Relaxed surfaces of HgMoO4 (C2/c)

Miller indices refer to the conventional cell with roughly a = 11.3 Å, b = 6.1 Å, c = 5.2 Å, beta = 112.3°. A slab's termination, or an adsorbate's site, needn't be the most stable one. Unless it was free, the lattice is the bulk crystal's, which may come from another functional.

A (110) slab with H2O added as an adsorbate (2 H, 8 Hg, 8 Mo and 33 O atoms), relaxed in r2SCAN+U with the first 15 atoms held:
51
Lattice="6.4235 0 0 -3.0862 9.7303 0 0 0 25.1567" pbc="T T F"
O 2.036 5.458 6.064
O 0.465 0.244 6.265
Hg -1.265 8.489 6.524
O 0.289 7.301 7.028
O 5.262 2.371 7.1
Mo 1.709 6.248 7.503
Mo 0.089 1.378 7.672
O 1.562 2.401 7.712
O 3.147 7.349 7.667
O 0.546 4.973 8.527
O 2.904 4.826 8.616
Hg -1.478 4.863 8.592
O 5.347 0.153 8.748
Hg 3.325 0.074 8.932
O -1.805 9.571 8.858
O 0.154 2.407 9.619
Mo 1.81 3.492 9.566
O 1.722 7.33 9.664
Mo 3.401 8.285 9.734
O 3.136 2.449 9.937
O -1.788 7.112 10.006
O 1.446 4.212 11.087
Hg 5.536 1.957 11.309
Hg 0.685 6.785 11.329
O 3.162 9.022 11.273
O 0.002 9.427 11.402
O 4.776 4.527 11.562
O 1.59 1.613 12.624
O 3.088 6.306 12.699
Mo 2.817 0.443 12.933
O 4.502 1.424 12.979
O -0.353 6.335 13.02
Mo 4.41 5.263 13.074
Hg 2.915 8.687 13.787
O -1.471 8.914 13.839
O 0.893 8.575 13.918
Hg 1.291 3.879 14.007
O 3.328 3.916 14.019
O -0.734 3.76 14.109
O 3.097 1.366 14.947
O -1.757 6.331 14.935
Mo -0.269 7.344 14.992
Mo 4.551 2.462 15.092
O 5.94 1.406 15.539
O 0.973 6.316 15.538
Hg 1.248 0.387 16.229
O -0.617 8.436 16.407
O 4.187 3.212 16.575
H 2.576 2.764 17.371
O 1.743 2.331 17.649
H 1.07 3.019 17.652

A (110) slab with H2O added as an adsorbate (2 H, 8 Hg, 8 Mo and 33 O atoms), relaxed in r2SCAN+U with the first 15 atoms held:
51
Lattice="6.4235 0 0 -3.0862 9.7303 0 0 0 25.1567" pbc="T T F"
O 2.036 5.458 6.064
O 0.465 0.244 6.265
Hg -1.265 8.489 6.524
O 0.289 7.301 7.028
O 5.262 2.371 7.1
Mo 1.709 6.248 7.503
Mo 0.089 1.378 7.672
O 1.562 2.401 7.712
O 3.147 7.349 7.667
O 0.546 4.973 8.527
O 2.904 4.826 8.616
Hg -1.478 4.863 8.592
O 5.347 0.153 8.748
Hg 3.325 0.074 8.932
O -1.805 9.571 8.858
O 0.151 2.399 9.614
Mo 1.808 3.489 9.555
O 1.732 7.337 9.654
Mo 3.407 8.292 9.749
O 3.116 2.427 9.942
O -1.777 7.119 10.003
O 1.428 4.21 11.076
Hg 5.51 1.94 11.29
Hg 0.686 6.795 11.302
O 3.173 9.023 11.289
O 4.679 4.508 11.359
O -0.041 9.327 11.473
O 1.539 1.522 12.631
O 3.138 6.367 12.619
O 4.428 1.428 12.946
Mo 4.423 5.251 12.888
Mo 2.799 0.407 12.98
O -0.4 6.331 12.962
O -0.662 3.735 13.84
Hg 1.363 3.873 13.84
O 3.392 3.958 13.888
O 1.044 8.57 13.974
Hg 3.068 8.735 13.957
O -1.329 8.876 14.026
O 3.105 1.421 14.98
Mo 4.722 2.502 14.966
O -1.727 6.248 14.957
Mo -0.007 7.292 14.981
O -0.416 1.394 15.287
O 1.187 6.109 15.282
H 4.363 5.857 15.774
O 4.51 3.369 16.404
O -0.263 8.014 16.498
Hg 2.017 0.946 16.632
O 0.915 0.551 18.209
H -1.7 9.594 18.696

A (110) slab with NH3 added as an adsorbate (3 H, 8 Hg, 8 Mo, 1 N and 32 O atoms), relaxed in r2SCAN+U with the first 15 atoms held:
52
Lattice="6.4235 0 0 -3.0862 9.7303 0 0 0 25.1567" pbc="T T F"
O 2.036 5.458 6.064
O 0.465 0.244 6.265
Hg -1.265 8.489 6.524
O 0.289 7.301 7.028
O 5.262 2.371 7.1
Mo 1.709 6.248 7.503
Mo 0.089 1.378 7.672
O 1.562 2.401 7.712
O 3.147 7.349 7.667
O 0.546 4.973 8.527
O 2.904 4.826 8.616
Hg -1.478 4.863 8.592
O 5.347 0.153 8.748
Hg 3.325 0.074 8.932
O -1.805 9.571 8.858
O 0.148 2.399 9.611
Mo 1.804 3.489 9.557
O 1.722 7.342 9.653
Mo 3.402 8.289 9.741
O 3.127 2.443 9.933
O -1.782 7.115 9.994
O 1.43 4.2 11.083
Hg 5.504 1.934 11.282
Hg 0.666 6.794 11.296
O 3.183 9.017 11.284
O 4.743 4.527 11.459
O 0.063 9.418 11.471
O 1.512 1.532 12.597
O 3.069 6.341 12.591
Mo 2.72 0.381 13
O 4.469 1.434 12.966
Mo 4.349 5.255 12.97
O -0.386 6.3 12.961
Hg 1.28 3.851 13.858
O 3.303 3.908 13.883
Hg 2.905 8.643 13.88
O -1.49 8.838 13.899
O -0.745 3.706 13.986
O 0.889 8.476 13.959
O 3.107 1.272 14.853
Mo 4.616 2.358 14.881
O -1.784 6.241 14.868
Mo -0.257 7.192 14.942
O 5.935 1.379 15.378
O 0.945 6.079 15.414
O 4.09 3.091 16.463
O -0.537 8.168 16.461
Hg 2.093 0.331 16.915
H 3.123 2.89 16.89
H 0.996 2.603 17.021
N 1.868 2.284 17.435
H 1.774 2.397 18.438

A (110) slab with NH3 added as an adsorbate (3 H, 8 Hg, 8 Mo, 1 N and 32 O atoms), relaxed in r2SCAN+U with the first 15 atoms held:
52
Lattice="6.4235 0 0 -3.0862 9.7303 0 0 0 25.1567" pbc="T T F"
O 2.036 5.458 6.064
O 0.465 0.244 6.265
Hg -1.265 8.489 6.524
O 0.289 7.301 7.028
O 5.262 2.371 7.1
Mo 1.709 6.248 7.503
Mo 0.089 1.378 7.672
O 1.562 2.401 7.712
O 3.147 7.349 7.667
O 0.546 4.973 8.527
O 2.904 4.826 8.616
Hg -1.478 4.863 8.592
O 5.347 0.153 8.748
Hg 3.325 0.074 8.932
O -1.805 9.571 8.858
O 0.156 2.403 9.615
Mo 1.81 3.491 9.564
O 1.721 7.335 9.663
Mo 3.402 8.287 9.74
O 3.133 2.443 9.934
O -1.792 7.108 10.012
O 1.443 4.205 11.087
Hg 5.513 1.961 11.285
Hg 0.69 6.792 11.327
O 3.157 9.02 11.279
O -0.079 9.412 11.425
O 4.734 4.512 11.561
O 1.522 1.58 12.671
O 3.093 6.295 12.731
O 4.409 1.468 12.921
Mo 2.757 0.415 12.964
O -0.354 6.337 13.007
Mo 4.425 5.259 13.08
Hg 2.946 8.655 13.843
O 0.915 8.566 13.906
O -1.444 8.886 13.915
O -0.656 3.703 13.998
Hg 1.374 3.854 13.994
O 3.408 3.935 14.119
Mo 4.712 2.329 14.94
O 3.157 1.405 14.991
O -1.699 6.308 14.96
Mo -0.219 7.325 14.985
O 5.989 1.198 15.091
O 1.037 6.274 15.461
O -0.496 8.38 16.447
O 4.852 2.953 16.669
Hg 1.705 0.413 16.892
H -0.686 2.644 17.094
H 1.461 2.864 17.402
N 0.806 2.109 17.602
H 0.789 2.043 18.616

A (110) slab with NH3 added as an adsorbate (3 H, 8 Hg, 8 Mo, 1 N and 32 O atoms), relaxed in r2SCAN+U with the first 15 atoms held:
52
Lattice="6.4235 0 0 -3.0862 9.7303 0 0 0 25.1567" pbc="T T F"
O 2.036 5.458 6.064
O 0.465 0.244 6.265
Hg -1.265 8.489 6.524
O 0.289 7.301 7.028
O 5.262 2.371 7.1
Mo 1.709 6.248 7.503
Mo 0.089 1.378 7.672
O 1.562 2.401 7.712
O 3.147 7.349 7.667
O 0.546 4.973 8.527
O 2.904 4.826 8.616
Hg -1.478 4.863 8.592
O 5.347 0.153 8.748
Hg 3.325 0.074 8.932
O -1.805 9.571 8.858
O 0.147 2.401 9.614
Mo 1.803 3.49 9.556
O 1.728 7.336 9.646
Mo 3.406 8.286 9.741
O 3.122 2.44 9.934
O -1.778 7.114 9.993
O 1.432 4.204 11.083
Hg 5.501 1.923 11.281
Hg 0.685 6.798 11.299
O 3.173 9.007 11.286
O 4.737 4.559 11.435
O -0.009 9.353 11.468
O 1.53 1.537 12.596
O 3.082 6.348 12.631
O 4.455 1.402 12.945
Mo 2.755 0.395 12.984
Mo 4.375 5.259 12.963
O -0.375 6.325 12.966
Hg 1.273 3.856 13.813
O 3.304 3.914 13.868
Hg 2.933 8.69 13.904
O -0.752 3.747 13.957
O 0.912 8.495 13.972
O -1.461 8.888 13.985
O 3.089 1.325 14.887
O -1.753 6.266 14.89
Mo -0.222 7.192 14.943
Mo 4.577 2.446 14.966
O 5.939 1.45 15.415
O 0.973 6.073 15.414
O 4.151 3.204 16.455
O -0.453 8.141 16.521
H 0.722 2.422 16.616
Hg 2.046 0.285 16.767
H 2.349 2.836 16.946
N 1.535 2.262 17.222
H 1.286 2.462 18.183

A (110) slab (8 Hg, 8 Mo and 32 O atoms), relaxed in r2SCAN+U with the first 15 atoms held:
48
Lattice="6.4235 0 0 -3.0862 9.7303 0 0 0 25.1567" pbc="T T F"
O 2.036 5.458 6.064
O 0.465 0.244 6.265
Hg -1.265 8.489 6.524
O 0.289 7.301 7.028
O 5.262 2.371 7.1
Mo 1.709 6.248 7.503
Mo 0.089 1.378 7.672
O 1.562 2.401 7.712
O 3.147 7.349 7.667
O 0.546 4.973 8.527
O 2.904 4.826 8.616
Hg -1.478 4.863 8.592
O 5.347 0.153 8.748
Hg 3.325 0.074 8.932
O -1.805 9.571 8.858
O 0.155 2.406 9.625
Mo 1.811 3.491 9.568
O 1.721 7.326 9.667
Mo 3.402 8.282 9.727
O 3.138 2.449 9.94
O -1.786 7.112 10.006
O 1.45 4.217 11.086
Hg 5.55 1.956 11.324
Hg 0.691 6.781 11.339
O 3.157 9.02 11.266
O -0.003 9.445 11.397
O 4.789 4.519 11.576
O 1.605 1.627 12.654
O 3.102 6.288 12.721
Mo 2.839 0.455 12.935
O 4.521 1.41 12.995
O -0.338 6.331 13.038
Mo 4.43 5.246 13.093
Hg 2.915 8.663 13.732
O -1.463 8.899 13.806
O 0.893 8.585 13.916
O 3.336 3.914 14.047
O -0.73 3.766 14.136
Hg 1.295 3.876 14.069
O 3.094 1.389 14.995
O -1.746 6.339 14.95
Mo -0.272 7.361 14.992
Mo 4.533 2.488 15.158
O 5.952 1.434 15.629
O 0.978 6.367 15.564
Hg 1.084 0.25 16.139
O -0.646 8.494 16.399
O 4.209 3.275 16.599
